Relaxed point defects in In3AsP2 (Cc)

Each is one defect in a periodic cell, named by the atoms that it adds and removes. Nearby atoms may have rearranged, and its site needn't be the most stable one. Unless it was free, the lattice is the bulk crystal's, which may come from another functional.

Sb in place of one In atom (As8In23P16Sb, charge +4), relaxed in r2SCAN+rVV10:
48
Lattice="-6.0694 6.312 6.8676 -6.0694 -6.312 6.8676 8.5021 6.312 6.8702" pbc="T T T"
In -1.188 -1.087 3.398
Sb -1.544 3.149 3.604
P -2.491 0.973 4.361
In -5.921 -5.409 6.89
In -2.378 1.12 6.935
In -6.007 3.204 6.889
In 4.959 5.214 6.9
In -5.891 -0.971 6.965
In -2.286 5.106 7.039
In 1.37 3.205 7.38
P -3.473 -1.015 7.677
P 7.344 5.254 7.749
As 0.089 1.032 7.752
P -3.619 3.126 7.781
P 3.802 3.14 7.796
P 0.106 5.299 7.787
P -6.384 -3.198 8.287
P -5.124 -3.181 10.175
In -3.685 -0.944 10.195
In -3.609 7.259 10.219
In -7.191 1.183 10.331
In -3.597 3.084 10.321
In 0.027 9.409 10.293
In -0.005 1.043 10.404
In 3.702 3.098 10.361
In -0.059 5.328 10.367
In 3.556 7.4 10.428
P -1.177 3.175 11.15
As -1.267 -1.123 11.172
P -4.832 1.048 11.206
P 2.402 1.088 11.233
P -8.482 3.196 11.193
As -4.833 5.214 11.201
As 2.407 5.194 11.244
P -1.268 7.413 11.18
P 2.397 9.485 11.223
As -8.594 -0.915 11.284
In -1.543 3.196 13.614
In -4.81 1.065 13.745
In -8.319 3.237 13.725
In -1.202 7.355 13.712
In -4.742 5.193 13.808
As -9.506 1.037 14.499
P -5.962 3.137 14.629
As 1.25 7.389 14.617
As -2.341 1.011 14.686
P -2.341 5.302 14.679
In -2.588 5.269 17.216

Sb in place of one In atom (As8In23P16Sb), relaxed in r2SCAN+rVV10:
48
Lattice="-6.0694 6.312 6.8676 -6.0694 -6.312 6.8676 8.5021 6.312 6.8702" pbc="T T T"
Sb -0.954 2.765 3.312
In -1.26 -1.055 3.484
P -2.564 0.965 4.425
P 1.448 3.266 4.472
In -6.009 -1.061 6.891
In -6.053 3.249 6.891
In -2.349 5.141 6.898
In -2.493 1.019 6.966
In 1.353 3.242 6.989
In 4.914 5.23 6.96
As 0.022 1.102 7.744
P -3.658 3.136 7.746
P -3.625 -1.098 7.805
P 3.742 3.142 7.819
P 0.038 5.278 7.765
P 7.315 5.312 7.791
In -3.647 3.143 10.287
In -0.04 5.247 10.315
In 0.055 9.434 10.319
In -3.562 -0.985 10.361
In -7.203 1.001 10.354
In 0.138 1.116 10.358
In 3.775 3.083 10.361
In 3.592 7.401 10.359
In -3.552 7.459 10.383
As -8.337 -1.305 11.099
P -1.229 3.15 11.098
As -1.099 -1.021 11.212
P 2.563 0.995 11.164
P -4.812 1.07 11.194
P -8.407 3.098 11.221
As 2.45 5.2 11.154
As -4.834 5.302 11.19
P -1.147 7.362 11.194
P 2.437 9.491 11.206
In -1.245 3.238 13.625
In -4.875 1.062 13.746
In 2.403 1.082 13.713
In -1.227 7.365 13.741
In -8.438 3.178 13.774
In -4.837 5.235 13.808
P 1.151 3.204 14.406
As -9.681 1.022 14.603
As -2.403 1.094 14.608
P -6.039 3.148 14.636
P -2.417 5.273 14.593
As 1.249 7.39 14.609
In -2.367 5.175 17.138

Sb in place of one In atom (As8In23P16Sb, charge -2), loosely relaxed in r2SCAN+rVV10:
48
Lattice="-6.0694 6.312 6.8676 -6.0694 -6.312 6.8676 8.5021 6.312 6.8702" pbc="T T T"
In -1.234 3.036 3.438
In -1.24 -1.052 3.475
P -2.507 1.012 4.282
P 1.161 3.107 4.36
In -2.344 1.056 6.805
In -5.979 3.178 6.842
In 1.404 3.231 6.904
In -2.388 5.212 6.85
In 5.077 5.195 6.908
Sb -5.551 -1.166 7.564
P 0.028 5.265 7.631
P -3.572 3.115 7.706
As 0.143 1.141 7.754
P 3.8 3.143 7.768
P -2.472 -1.028 8.15
In -4.149 -1.058 10.102
In -0.005 5.273 10.171
In -7.298 1.167 10.328
In -3.597 3.094 10.271
In 3.547 3.198 10.314
In -3.611 7.432 10.333
In -0.041 1.001 10.381
In 3.533 7.319 10.353
As -8.49 -1.061 11.112
P -1.201 3.183 11.115
P -1.201 7.363 11.116
As -1.403 -1.077 11.215
P 2.408 1.043 11.16
P -4.897 1.114 11.197
P -8.57 3.2 11.154
As -4.823 5.245 11.179
P 2.415 9.498 11.155
As 2.303 5.245 11.343
In -4.736 1.02 13.743
In 2.44 1.064 13.716
In -8.32 3.201 13.679
In -1.139 3.229 13.668
In -1.2 7.346 13.666
In -4.799 5.217 13.815
As -2.27 1.047 14.613
As -9.642 1.099 14.573
P -5.908 3.066 14.616
P 1.239 3.139 14.625
P -2.369 5.267 14.592
As 1.285 7.323 14.581
P 1.38 11.564 14.665
In -6.091 3.202 17.178
In -2.467 5.27 17.15

Sb in place of one In atom (As8In23P16Sb, charge -4), loosely relaxed in r2SCAN+rVV10:
48
Lattice="-6.0694 6.312 6.8676 -6.0694 -6.312 6.8676 8.5021 6.312 6.8702" pbc="T T T"
In -1.214 -1.02 3.481
P -2.465 1.059 4.267
P 1.175 3.19 4.312
In -2.738 0.893 6.817
In -2.431 -3.018 6.852
In -6.085 3.119 6.887
In 1.384 3.263 6.882
In -2.425 5.203 6.918
In 5.138 5.224 6.945
Sb -4.911 -1.172 7.251
As 0.023 1.204 7.657
P -3.648 3.106 7.714
P -0.005 5.274 7.684
P 3.755 3.235 7.767
P 7.489 5.299 7.81
P -2.065 -1.009 8.355
In -3.992 -1.048 10.013
In -7.292 -3.209 10.204
In -7.302 1.151 10.222
In -0.052 5.288 10.242
In -0.001 1.067 10.304
In -3.613 3.091 10.275
In 3.597 3.233 10.321
In -3.623 7.465 10.332
In 3.571 7.329 10.354
P -4.894 1.06 11.139
P -8.512 3.207 11.144
As -8.493 -1.04 11.156
P 2.426 1.09 11.164
P -1.231 3.18 11.16
As -4.804 5.263 11.203
P -1.228 7.399 11.165
P 2.424 9.493 11.172
As -1.283 -1.05 11.253
As 2.322 5.263 11.352
In -4.767 0.989 13.697
In 2.371 1.192 13.739
In -1.169 3.227 13.755
In -4.867 5.254 13.847
In -1.216 7.406 13.767
P 1.257 3.338 14.53
As 1.289 7.168 14.488
As -2.325 1.013 14.603
As -9.692 1.109 14.574
P -5.949 3.036 14.553
P -2.443 5.295 14.608
In -6.067 3.176 17.132
In -2.472 5.285 17.172

Sb in place of one In atom (As8In23P16Sb, charge -3, atomic moments summing to 0.5 μB), loosely relaxed in r2SCAN+rVV10:
48
Lattice="-6.0694 6.312 6.8676 -6.0694 -6.312 6.8676 8.5021 6.312 6.8702" pbc="T T T"
In -1.345 -0.876 3.462
P -2.396 1.339 4.203
P 2.574 3.192 4.908
In -2.529 1.085 6.727
In -2.443 5.2 6.776
In -2.384 -3.081 6.913
In -6.091 -1.13 6.907
In -6.079 3.229 6.898
In 4.848 5.207 6.86
In 1.251 3.198 6.988
P -3.648 -1.009 7.694
As -0.066 1.081 7.736
P -3.665 3.155 7.743
P -0.043 5.259 7.716
P 7.257 5.304 7.753
P 3.715 3.148 7.892
Sb -6.1 -3.196 10.239
In -3.954 -1.117 10.255
In -3.638 3.1 10.305
In 0.015 5.228 10.273
In -7.354 0.995 10.406
In 0.095 1.139 10.371
In 3.839 3.121 10.407
In -3.693 7.417 10.352
In 3.668 7.444 10.415
In -0.015 9.458 10.362
As -8.417 -1.352 11.039
As -1.243 -0.95 11.101
P -1.153 7.286 11.118
P -4.902 1.055 11.174
P 2.489 1.114 11.19
P -8.364 3.212 11.236
P -1.23 3.187 11.17
As -4.901 5.249 11.164
As 2.467 5.221 11.162
P 2.385 9.522 11.198
In -4.914 1.045 13.736
In 2.35 1.109 13.74
In -1.22 3.23 13.744
In -1.286 7.395 13.679
In -4.855 5.239 13.793
As -9.702 1.055 14.572
As -2.455 1.068 14.627
P -2.458 5.301 14.621
As 1.194 7.377 14.623
P -6.054 3.149 14.656
P 1.177 3.156 14.655
In -2.432 5.293 17.222

Sb in place of one In atom (As8In23P16Sb, charge -1, atomic moments summing to 0.5 μB), loosely relaxed in r2SCAN+rVV10:
48
Lattice="-6.0694 6.312 6.8676 -6.0694 -6.312 6.8676 8.5021 6.312 6.8702" pbc="T T T"
Sb -0.722 2.454 3.186
In -1.251 -1.055 3.466
P -2.55 0.954 4.4
P 1.508 3.221 4.461
In -2.38 5.182 6.799
In -2.382 -3.123 6.904
In -6.037 -1.067 6.911
In -2.514 1.053 6.938
In -6.05 3.226 6.885
In 1.321 3.242 6.977
In 4.903 5.221 6.95
As -0.001 1.099 7.746
P -3.636 -1.074 7.791
P 3.719 3.139 7.813
P -3.655 3.169 7.755
P 0.005 5.275 7.758
P 7.306 5.289 7.77
In -3.604 -0.978 10.349
In -3.653 3.138 10.299
In -0.016 5.236 10.308
In 0.055 9.448 10.324
In -7.289 0.944 10.416
In 0.116 1.135 10.364
In 3.776 3.093 10.365
In -3.509 7.424 10.386
In 3.596 7.441 10.368
As -8.297 -1.423 11.052
P 2.534 1.016 11.147
P -1.237 3.162 11.125
As -1.132 -1.012 11.2
P -4.854 1.073 11.187
P -8.408 3.114 11.222
As 2.465 5.219 11.163
As -4.827 5.292 11.207
P -1.104 7.352 11.201
P 2.436 9.533 11.197
In -4.886 1.05 13.743
In 2.414 1.059 13.698
In -1.24 3.243 13.662
In -1.221 7.358 13.748
In -4.83 5.234 13.826
P 1.173 3.161 14.405
As -9.674 1.029 14.612
As -2.414 1.087 14.611
P -6.046 3.148 14.64
P -2.417 5.277 14.618
As 1.243 7.391 14.65
In -2.298 5.234 17.195

Sb in place of one In atom (As8In23P16Sb, charge +1, atomic moments summing to 0.6 μB), relaxed in r2SCAN+rVV10:
48
Lattice="-6.0694 6.312 6.8676 -6.0694 -6.312 6.8676 8.5021 6.312 6.8702" pbc="T T T"
In -1.195 -1.059 3.438
In -1.138 3.105 3.487
P -2.369 1.034 4.312
P 1.264 3.171 4.323
In -6.053 -5.293 6.862
Sb -5.973 -1.147 6.918
In -2.379 1.08 6.86
In -5.969 3.212 6.853
In 1.297 3.206 6.881
In -2.368 5.197 6.935
In 4.948 5.188 6.934
P 0.042 5.248 7.744
P -3.476 -1.047 7.787
As 0.075 1.062 7.751
P -3.594 3.122 7.754
P 3.703 3.124 7.752
P 7.351 5.244 7.758
In -3.576 3.093 10.308
In 3.738 3.058 10.301
In -0.059 5.259 10.288
In 0.07 9.408 10.302
In -3.62 -1.055 10.355
In -7.204 1.073 10.401
In 0.065 1.1 10.363
In -3.584 7.413 10.362
In 3.737 7.456 10.359
As 2.466 5.247 11.085
As -8.469 -1.076 11.186
As -1.144 -1.074 11.187
P -4.798 1.04 11.191
P 2.471 1.044 11.186
P -8.441 3.164 11.171
P -1.178 3.162 11.18
As -4.798 5.238 11.179
P -1.173 7.364 11.175
P 2.467 9.487 11.179
In -4.853 1.027 13.749
In -8.389 3.168 13.723
In -1.208 3.197 13.724
In -1.257 7.331 13.713
In -4.798 5.194 13.793
As -2.374 1.032 14.617
As -9.66 1.063 14.613
P -6.008 3.118 14.619
P 1.191 3.083 14.645
P -2.396 5.251 14.624
As 1.234 7.383 14.621
In -2.434 5.264 17.174

Sb in place of one In atom (As8In23P16Sb, charge +3, atomic moments summing to 0.5 μB), relaxed in r2SCAN+rVV10:
48
Lattice="-6.0694 6.312 6.8676 -6.0694 -6.312 6.8676 8.5021 6.312 6.8702" pbc="T T T"
P -2.12 1.518 3.237
In -1.077 -0.946 3.317
P 1.425 3.202 4.469
In -5.857 -0.787 6.855
In -6.024 3.05 6.853
In 4.931 5.136 6.924
In 1.273 3.239 7.024
In -2.385 5.178 7.055
In -2.415 1.011 7.377
As 0.103 1.017 7.744
P -3.653 3.117 7.778
P 3.68 3.113 7.797
P -0.001 5.249 7.831
P -3.591 -1.154 7.857
Sb -6.85 -2.586 10.144
In 3.732 7.526 10.226
In 3.782 3.122 10.337
In -3.53 7.42 10.343
In 0.102 9.411 10.316
In -3.536 -0.995 10.437
In 0.106 1.135 10.393
In -7.202 1.279 10.424
In -3.545 3.132 10.362
In 0.029 5.325 10.375
As -1.065 -1.046 11.195
P -4.797 1.077 11.189
P 2.516 1.091 11.185
P -1.122 3.201 11.193
P -8.419 3.376 11.195
As -4.759 5.287 11.198
As 2.561 5.299 11.157
P -1.153 7.401 11.21
P 2.497 9.479 11.193
As -8.509 -0.866 11.306
In 2.468 0.817 13.696
In -4.984 1.002 13.722
In -1.379 3.107 13.708
In -8.386 3.19 13.721
In -1.313 7.331 13.731
In -4.79 5.13 13.805
As -2.52 0.921 14.531
P 1.276 11.398 14.549
As -9.681 1.088 14.603
P -6.037 3.108 14.643
P -2.401 5.222 14.636
As 1.132 7.339 14.693
P 0.771 2.322 14.941
In -2.461 5.268 17.172

Sb in place of one In atom (As16In47P32Sb, charge +2), relaxed in r2SCAN+rVV10:
96
Lattice="4.853 0 -13.7365 -14.5715 0 -0.0027 -7.2857 12.624 -0.0013" pbc="T T T"
Sb -9.65 5.227 -13.696
In -2.381 5.201 -13.686
In -2.36 9.524 -13.735
In -13.279 11.499 -13.69
In -5.99 11.535 -13.687
P -10.87 3.165 -12.869
P -7.252 5.265 -12.862
As -10.888 7.385 -12.857
As -3.604 7.37 -12.853
As -7.221 1.045 -12.844
As 0.063 1.073 -12.848
P -3.611 3.135 -12.85
P 0.03 5.261 -12.841
P -14.515 9.434 -12.849
P -7.223 9.462 -12.844
P -10.871 11.559 -12.849
P -3.584 11.598 -12.848
In -3.572 3.091 -10.292
In -0.022 5.263 -10.287
In -14.498 9.406 -10.29
In -7.199 9.435 -10.285
In -10.917 11.567 -10.293
In -3.632 11.583 -10.293
In -7.203 1.086 -10.225
In 0.071 1.115 -10.229
In -10.834 3.132 -10.243
In -7.299 5.262 -10.244
In -10.838 7.385 -10.173
In -3.576 7.428 -10.234
P -4.795 1.036 -9.421
P 2.491 1.066 -9.435
P -8.435 3.161 -9.41
P -1.173 3.175 -9.411
As -12.115 5.244 -9.411
As -4.803 5.246 -9.44
P -8.427 7.374 -9.412
P -1.166 7.36 -9.414
P -12.088 9.468 -9.434
P -4.802 9.498 -9.419
As -15.73 11.551 -9.427
As -8.444 11.567 -9.425
In -4.851 1.038 -6.869
In -12.134 1.057 -6.87
In -1.148 3.201 -6.856
In -15.793 7.364 -6.865
In -8.485 7.363 -6.851
In -12.065 9.511 -6.863
In -4.781 9.532 -6.864
In -8.418 3.204 -6.846
In -12.066 5.201 -6.785
In -4.793 5.203 -6.805
In -15.712 11.515 -6.809
In -8.427 11.515 -6.808
As -9.659 1.062 -5.998
As -2.376 1.058 -5.995
P -13.318 3.143 -5.974
P -6.014 3.126 -5.99
P -9.653 5.264 -5.996
P -2.367 5.262 -5.979
As -13.317 7.361 -5.985
As -6.006 7.382 -5.997
P -16.952 9.449 -5.991
P -9.664 9.444 -5.991
P -13.3 11.567 -5.998
P -6.016 11.586 -5.996
In -9.69 5.264 -3.451
In -13.344 11.586 -3.451
In -9.629 1.093 -3.386
In -2.365 1.093 -3.387
In -13.244 3.035 -3.429
In -6.013 3.098 -3.438
In -2.503 5.262 -3.434
In -6.015 7.423 -3.384
In -13.247 7.488 -3.378
In -16.937 9.432 -3.446
In -9.628 9.429 -3.44
In -6.061 11.564 -3.448
P -7.226 1.041 -2.553
P 0.045 1.034 -2.561
P -10.861 3.179 -2.567
P -3.603 3.161 -2.56
As -7.225 5.248 -2.559
As -14.517 5.251 -2.582
P -10.854 7.357 -2.568
P -3.595 7.374 -2.564
P -14.534 9.503 -2.563
P -7.234 9.492 -2.55
As -18.164 11.566 -2.56
As -10.877 11.556 -2.559
In -14.515 1.02 -0.029
In -7.28 1.047 -0.004
In -10.848 3.152 -0.031
In -3.62 3.23 -0.023
In -18.274 7.334 -0.037
In -10.913 7.413 -0.036
In -14.439 9.565 -0.03
